Relaxed structures from a DFT study of interstitial H near the interface of amorphous Al2O3 on amorphous InGa3Zn2O8

They can include metastable forms and reference structures, such as a clean host or a free molecule. Learned potentials proposed many of the starting structures, and made any amorphous part.

A periodic cell (Al104Ga60HIn20O316Zn40, net moment 1 μB), relaxed in HSE06:
541
Lattice="11 11 0 -11 11 0 0 0 25.3497" pbc="T T T"
Ga -2.635 3.943 0.22
O -3.138 9.362 0.217
O 7.881 9.367 0.2
Ga -2.63 14.94 0.218
O 0.271 9.896 0.274
O 0.277 20.898 0.27
In 2.523 3.884 0.393
In 2.529 14.903 0.401
O -5.392 7.197 0.704
O 5.604 7.157 0.677
Zn -3.474 11.303 0.697
Zn 7.555 11.311 0.709
Zn -7.414 11.679 0.667
Zn 3.572 11.697 0.668
Ga -1.424 9.082 0.922
Ga -5.466 16.218 0.947
Ga 5.539 16.246 0.945
Ga -1.414 20.079 0.919
Ga 3.431 7.31 0.973
Ga 3.439 18.339 0.979
O 3.675 5.447 1.121
O -2.062 5.494 1.148
O -2.059 16.495 1.139
O 3.682 16.471 1.114
In -0.031 6.188 1.234
O 1.508 7.711 1.168
O -5.218 14.181 1.195
O 5.78 14.196 1.192
In -0.028 17.19 1.23
O 1.51 18.715 1.17
H 5.476 9.499 1.344
O -2.028 2.862 1.597
O -2.021 13.862 1.595
O 0.327 0.992 1.728
Zn -0.077 2.878 1.654
O -7.725 10.122 1.743
O 0.329 11.993 1.729
O -8.038 13.299 1.67
O 2.958 13.312 1.675
Zn -0.071 13.881 1.651
O 3.258 10.148 1.762
Zn -9.568 9.689 1.885
Zn 1.424 9.677 1.887
O -2.029 10.539 2.142
O 8.977 10.53 2.141
O -4.725 11.354 2.193
O 6.317 11.396 2.215
O 0.719 4.483 2.347
O -1.128 7.8 2.324
O 0.731 15.487 2.34
O -1.129 18.796 2.321
Ga -4.96 13.098 2.616
Ga 6.055 13.136 2.624
O 3.918 7.809 2.738
O -5.019 5.523 2.783
Zn -2.705 6.417 2.772
O -7.076 7.82 2.751
O -5.023 16.516 2.781
Zn -2.703 17.403 2.77
O -3.759 8.006 3.102
O 7.244 7.992 3.109
Ga -0.721 11.388 3.129
Ga 10.28 11.385 3.132
Zn -2.3 3.682 3.281
Ga -5.394 7.299 3.322
Ga 5.601 7.295 3.314
Zn -2.313 14.66 3.284
Ga -7.159 9.884 3.455
Ga 3.837 9.895 3.467
In -3.719 10.012 3.475
In 7.282 10.001 3.472
Ga -8.18 13.024 3.456
Ga 2.824 13.031 3.46
O 0.365 9.844 3.591
O 0.368 20.843 3.588
O 0.941 6.737 3.889
O -3.725 13.443 3.941
O -6.353 13.547 3.856
O 4.649 13.56 3.858
Zn -6.234 15.584 3.91
Zn 4.768 15.598 3.916
O 0.939 17.738 3.89
Ga -0.3 8.085 3.963
O 7.279 13.484 3.956
Ga -0.301 19.086 3.959
Ga 1.25 4.826 4.078
O -8.14 11.363 4.136
Ga 1.25 15.829 4.076
O 2.867 11.376 4.158
O -1.004 1.838 4.28
O -2.308 5.249 4.311
Zn 2.797 7.14 4.287
O -1.006 12.837 4.282
O -2.315 16.231 4.307
Zn 2.793 18.144 4.294
O 5.412 9.749 4.384
O -5.589 9.752 4.384
O 1.752 2.961 4.573
O 1.752 13.967 4.574
O 3.091 5.213 4.663
O 3.09 16.22 4.665
O -8.052 8.923 5.014
O 2.946 8.925 5.006
O -2.386 10.672 4.958
O 8.613 10.677 4.952
O -5.873 7.217 5.148
O 5.115 7.214 5.139
Zn -9.41 10.342 5.117
Zn 1.586 10.346 5.117
Ga -2.704 12.514 5.217
Ga 8.294 12.522 5.21
O -0.978 8.025 5.637
Ga -5.529 13.457 5.563
Ga 5.471 13.467 5.565
O -5.104 15.262 5.622
O 5.893 15.273 5.629
O -0.983 19.027 5.632
O 0.514 4.7 5.82
O 0.511 15.704 5.818
Zn -0.309 2.911 5.872
Zn -0.31 13.914 5.87
Ga -6.398 8.848 5.964
Ga 4.599 8.844 5.963
O -4.37 12.155 6.115
O 6.627 12.158 6.105
In -3.2 4.977 6.211
In -3.202 15.974 6.211
Zn 4.795 5.865 6.42
Zn 4.794 16.873 6.431
O -2.253 2.85 6.506
In 2.43 3.868 6.515
O -2.254 13.849 6.505
In 2.428 14.873 6.517
Zn -0.261 6.34 6.591
Zn -0.264 17.343 6.588
In -1.892 9.574 6.714
In 9.109 9.58 6.71
O 0.576 10.299 6.706
O -6.963 13.447 6.737
O 4.037 13.453 6.738
O 0.574 21.3 6.703
O -6.468 10.436 6.984
O 4.528 10.436 6.98
O -3.912 9.177 7.237
O 7.088 9.181 7.231
Ga -4.702 10.818 7.383
Ga 6.295 10.821 7.372
O 0.954 2.479 7.454
O -1.82 5.718 7.472
O 1.319 7.068 7.481
O 0.952 13.482 7.453
O -1.821 16.718 7.47
O 1.317 18.07 7.478
O 3.612 5.091 7.736
O -4.698 6.012 7.665
O 3.607 16.095 7.739
O -4.7 17.014 7.656
O -6.784 8.042 7.778
O 4.216 8.042 7.773
Ga 0.851 8.758 7.791
Zn -9.511 11.604 7.777
Zn 1.489 11.608 7.775
Ga 0.849 19.759 7.789
O -2.14 11.259 8.103
O 8.863 11.261 8.101
Ga -6.565 12.925 8.447
Ga 4.434 12.927 8.446
O -0.891 8.843 8.478
In -2.959 13.216 8.498
In 8.043 13.216 8.498
O -0.893 19.843 8.476
Zn 2.861 6.697 8.709
Ga -7.142 9.78 8.659
Ga 3.859 9.78 8.657
O -4.882 12.17 8.698
O 6.118 12.17 8.692
Zn 2.857 17.698 8.71
In -4.829 7.827 8.783
In 6.172 7.827 8.777
O -8.963 9.522 8.916
O 2.039 9.52 8.918
O -7.853 11.734 8.88
O 3.147 11.734 8.878
Ga -5.555 15.835 8.95
Ga 5.449 15.835 8.957
O -3.878 3.99 9.069
O -3.88 14.993 9.061
Ga 0.371 2.745 9.226
Zn -2.22 5.129 9.245
Ga 0.37 13.746 9.226
Zn -2.222 16.13 9.243
O -1.347 3.222 9.546
O -1.349 14.222 9.545
O -5.525 9.706 9.623
O 5.474 9.705 9.621
O 0.26 0.878 9.708
O 0.26 11.879 9.707
O -6.519 14.303 9.651
O 4.482 14.303 9.652
Ga -1.406 10.954 9.81
Ga 9.594 10.954 9.809
O 1.6 3.958 9.864
Ga -1.507 7.916 9.931
O 1.599 14.958 9.864
Ga -1.508 18.916 9.929
O -6.141 6.298 9.974
O 4.857 6.3 9.969
O -3.226 7.322 9.979
O -3.227 18.32 9.975
O -0.946 6.24 10.383
Zn -9.064 11.048 10.368
Zn 1.937 11.048 10.367
O -0.948 17.241 10.382
O 2.098 6.909 10.644
Zn -4.709 11.25 10.566
Zn 6.29 11.249 10.562
O -2.784 12.025 10.576
O 8.216 12.025 10.574
O 2.094 17.91 10.641
Ga 3.081 3.351 10.837
Ga 3.079 14.351 10.838
O -1.21 9.482 10.998
O -1.211 20.482 10.996
In 0.719 5.402 11.211
In 0.717 16.403 11.209
O -8.014 9.795 11.345
O 2.985 9.796 11.346
O -8.551 12.748 11.518
O 2.449 12.748 11.518
In -1.839 2.605 11.693
In -1.839 13.606 11.694
Zn -3.156 17.316 11.749
Zn -3.154 6.315 11.751
Ga 4.444 6.363 11.772
Ga 4.446 17.361 11.776
Ga 2.202 8.277 11.907
Ga 2.202 19.276 11.906
O 3.576 4.66 12.05
O -0.018 3.553 12.077
O -5.669 12.018 12.079
O 5.332 12.017 12.077
O -0.02 14.554 12.075
O -2.81 15.453 12.149
O 3.576 15.659 12.051
O -2.809 4.453 12.15
O -4.917 6.91 12.424
O 6.081 6.911 12.421
Zn -7.31 11.143 12.54
Zn 3.692 11.142 12.541
O -0.694 1.065 12.822
Ga 1.084 1.535 12.805
O -0.693 12.066 12.823
Ga 1.086 12.533 12.806
Ga -1.137 9.105 12.854
Ga -1.138 20.105 12.854
O 3.502 7.464 12.987
O -2.493 7.847 12.972
O 0.634 8.326 13.001
O 3.502 18.463 12.987
O -2.495 18.848 12.97
O 0.634 19.326 13
O 0.668 5.649 13.311
O 0.668 16.65 13.31
Ga -4.795 12.852 13.425
Ga 6.204 12.851 13.424
O -9.013 11.059 13.522
O 1.989 11.058 13.524
Ga -4.25 8.24 13.554
Ga 6.749 8.24 13.552
O -2.953 13.102 13.624
O 8.046 13.101 13.624
O -4.992 14.659 13.705
O 6.007 14.658 13.703
Al -3.164 4.089 13.841
Al 0.151 4.063 13.842
Zn 4.135 4.135 13.784
O -4.423 10.032 13.799
O 6.576 10.032 13.799
Al -3.164 15.09 13.841
Al 0.151 15.064 13.84
Zn 4.134 15.132 13.785
O 1.375 2.799 14.047
O 1.375 13.8 14.047
Al 0.725 7.067 14.289
Al 0.725 18.068 14.288
O -1.273 10.025 14.442
O 9.727 10.025 14.442
O -1.457 4.026 14.604
Ga -1.539 11.945 14.582
Ga 9.46 11.944 14.582
O -1.456 15.027 14.602
O -3.485 5.605 14.806
Al -7.236 7.502 14.829
Al 3.765 7.503 14.83
O -3.485 16.607 14.805
O 4.224 5.708 15.028
O 4.224 16.708 15.027
O -5.207 7.613 15.106
O 5.794 7.613 15.106
O -7.59 9.304 15.1
O 3.411 9.304 15.101
O -5.461 12.357 15.133
O 5.538 12.356 15.132
Al -8.952 10.477 15.156
Al 2.049 10.476 15.159
O 2.117 6.815 15.282
O -0.646 7.287 15.337
Al -4.499 10.839 15.333
Al 6.5 10.839 15.333
O 2.116 17.815 15.281
O -0.646 18.288 15.336
O 3.33 3.436 15.521
O 3.329 14.435 15.521
Al -5.103 5.793 15.636
Al -5.102 16.794 15.637
Al -2.206 6.497 15.74
Al -2.206 17.498 15.74
Al 1.513 2.518 15.823
Al 1.512 13.519 15.823
O -0.426 1.912 15.88
O 0.858 4.299 15.892
Al 2.561 5.136 15.865
Al -1.014 9 15.944
O -2.907 11.379 15.917
O 8.092 11.378 15.918
O -0.426 12.913 15.88
O 0.857 15.299 15.893
Al 2.56 16.136 15.865
Al -1.013 20.001 15.944
O 0.715 9.659 16.04
O 0.716 20.659 16.039
O -2.695 8.22 16.1
O -8.664 11.962 16.052
O 2.336 11.962 16.053
O -2.694 19.222 16.1
Al -6.164 13.704 16.175
Al 4.834 13.702 16.176
Al -1.131 3.571 16.384
Al -1.129 14.573 16.384
O -5.219 9.8 16.533
O 5.781 9.8 16.534
O -5.134 15.132 16.495
O 5.865 15.13 16.494
Al -4.364 8.214 16.748
Al -6.885 9.355 16.744
Al 4.116 9.355 16.747
Al 6.637 8.216 16.75
O -1.944 5.189 16.94
O -1.943 16.19 16.939
O -2.829 2.879 16.965
O -6.893 7.644 17.017
O 4.107 7.643 17.017
O -2.828 13.881 16.963
O -4.248 6.376 17.183
O -4.246 17.378 17.182
Al -3.611 4.428 17.366
Al -3.609 15.43 17.366
Al -2.942 12.219 17.479
Al 8.056 12.217 17.481
O 2.656 5.306 17.61
O -8.041 10.203 17.64
O 2.956 10.203 17.639
O 2.658 16.307 17.61
O 4.402 12.949 17.669
O -6.597 12.95 17.668
O 1.64 2.576 17.771
Al 1.208 9.631 17.771
O 1.64 13.576 17.772
Al 1.21 20.631 17.771
Al -8.224 12.033 17.913
Al 2.775 12.033 17.914
Al 2.938 6.977 18.148
O -0.719 9.129 18.108
Al 2.94 17.977 18.149
O -0.717 20.13 18.107
O -0.576 3.485 18.197
O 1.486 7.967 18.237
O -0.576 14.486 18.197
O 1.487 18.967 18.237
Al 1.276 4.346 18.335
O -4.365 11.622 18.335
O 6.634 11.621 18.339
Al 1.278 15.346 18.336
Al 0.027 1.817 18.528
O -4.067 8.535 18.476
O 6.934 8.536 18.478
O -1.535 11.833 18.478
O 9.466 11.832 18.477
Al 0.027 12.818 18.529
O 0.216 5.745 18.595
O -10.006 11.224 18.579
O 0.992 11.224 18.579
O 0.217 16.745 18.596
Al -3.657 6.835 18.939
Al -3.656 17.836 18.94
Al -1.44 5.073 18.952
Al -0.157 7.449 18.957
Al -1.438 16.074 18.953
Al -0.156 18.45 18.957
O -3.396 4.789 19.087
O -1.911 6.875 19.084
O -3.394 15.791 19.087
O -1.91 17.876 19.084
Al -5.765 12.557 19.212
Al 5.234 12.554 19.214
Al -1.44 10.267 19.338
Al 9.561 10.267 19.338
Al -4.527 10.064 19.393
Al 6.472 10.06 19.401
O -6.189 9.364 19.637
O 4.806 9.364 19.632
O -7.505 11.941 19.665
O 3.493 11.939 19.667
O 3.553 6.801 19.773
O 3.555 17.801 19.773
O 1.971 4.256 20.066
O -4.947 6.442 20.096
O 6.051 6.441 20.093
O -4.937 13.913 20.131
O 6.057 13.913 20.136
O 1.976 15.256 20.066
O 0.574 1.908 20.242
O -2.934 10.095 20.216
O 8.069 10.102 20.218
O 0.574 12.909 20.243
Al -9.915 11.162 20.471
Al 1.083 11.163 20.47
Al -4.763 15.702 20.526
Al 6.237 15.701 20.526
Al -6 7.841 20.623
Al 4.998 7.84 20.619
O -8.805 9.751 20.589
O 2.192 9.75 20.588
O -5.189 11.467 20.623
O 5.808 11.465 20.626
O -1.125 4.71 20.676
O 0.277 7.506 20.677
Al -7.128 10.475 20.669
Al 3.87 10.473 20.67
O -1.124 15.711 20.677
O 0.278 18.508 20.677
Al 3.033 5.499 20.816
O -0.462 10.337 20.767
Al 3.033 16.501 20.819
O -0.46 21.335 20.767
Al 1.398 3.043 21.241
Al 1.399 14.044 21.24
O 4.455 4.592 21.38
O 4.457 15.6 21.39
Al 0.135 5.835 21.528
Al 1.819 8.157 21.526
Al -4.331 12.82 21.478
Al 6.665 12.818 21.483
Al 0.133 16.838 21.529
Al 1.819 19.158 21.526
O -4.654 8.61 21.578
O 6.348 8.617 21.561
O 1.892 6.258 21.919
O -7.316 8.209 21.873
O 3.683 8.213 21.871
Al -3.294 9.583 21.877
Al 7.707 9.586 21.878
O 1.891 17.259 21.92
O -3.727 4.882 22.032
O -2.658 13.353 21.975
O 8.34 13.353 21.976
O -3.727 15.883 22.032
Al -2.04 4.221 22.143
Al -2.04 15.225 22.144
O -8.229 13.452 22.25
O -9.903 11.412 22.267
O 1.097 11.411 22.266
O 2.771 13.452 22.251
O 0.503 3.989 22.392
O 0.506 14.992 22.391
O -6.996 10.938 22.475
O 4.002 10.938 22.477
Al -0.281 10.184 22.582
Al -0.281 21.184 22.581
O -1.81 9.063 22.707
Al -6.777 14.384 22.651
Al 4.221 14.384 22.655
O -1.81 20.064 22.707
O -1.127 6.041 22.764
O -3.8 11.106 22.839
O 7.197 11.109 22.84
O -5.29 13.447 22.84
O 5.708 13.448 22.845
O -1.132 17.043 22.763
O 0.906 8.835 23.032
Al -8.431 11.826 23.035
Al 2.567 11.825 23.035
O 0.908 19.837 23.031
Al -4.347 5.776 23.437
O -5.913 6.409 23.42
O 5.08 6.396 23.392
Al -4.35 16.774 23.441
Al -1.67 7.482 23.537
Al -6.707 7.926 23.473
Al 4.292 7.915 23.469
Al -5.533 10.819 23.507
Al 5.464 10.817 23.51
Al -2.472 12.364 23.459
Al 8.526 12.365 23.461
Al -1.677 18.483 23.54
O -1.679 3.78 23.941
O -0.97 11.479 23.865
O 10.029 11.483 23.866
O -1.676 14.779 23.939
O -3.342 7.121 24.022
O -3.348 18.122 24.027
Al 0.086 3.975 24.063
O 5.471 9.146 24.11
O -5.534 9.156 24.125
Al 0.09 14.97 24.062
O -6.889 14.48 24.41
O 4.108 14.48 24.414
O -8.035 8.035 24.63
O 2.965 8.024 24.63
O -8.85 11.559 24.687
O 2.146 11.552 24.687
O -4.304 4.599 24.826
Al 1.127 8.394 24.773
Al -5.23 13.59 24.761
Al 5.763 13.587 24.767
O -4.306 15.582 24.822
Al 1.13 19.396 24.771
O -5.826 11.861 24.898
O 5.167 11.858 24.903
O -3.417 12.904 24.863
O 7.58 12.908 24.864
O 0.967 5.152 25.013
O -0.66 7.708 24.981
Al -4.35 8.197 25.045
O 0.969 16.151 25.009
O -0.655 18.708 24.978
O 0.562 2.599 25.064
Al 6.649 8.203 25.06
O 0.562 13.596 25.062
Al 0.44 0.754 25.214
Al 0.436 11.753 25.215
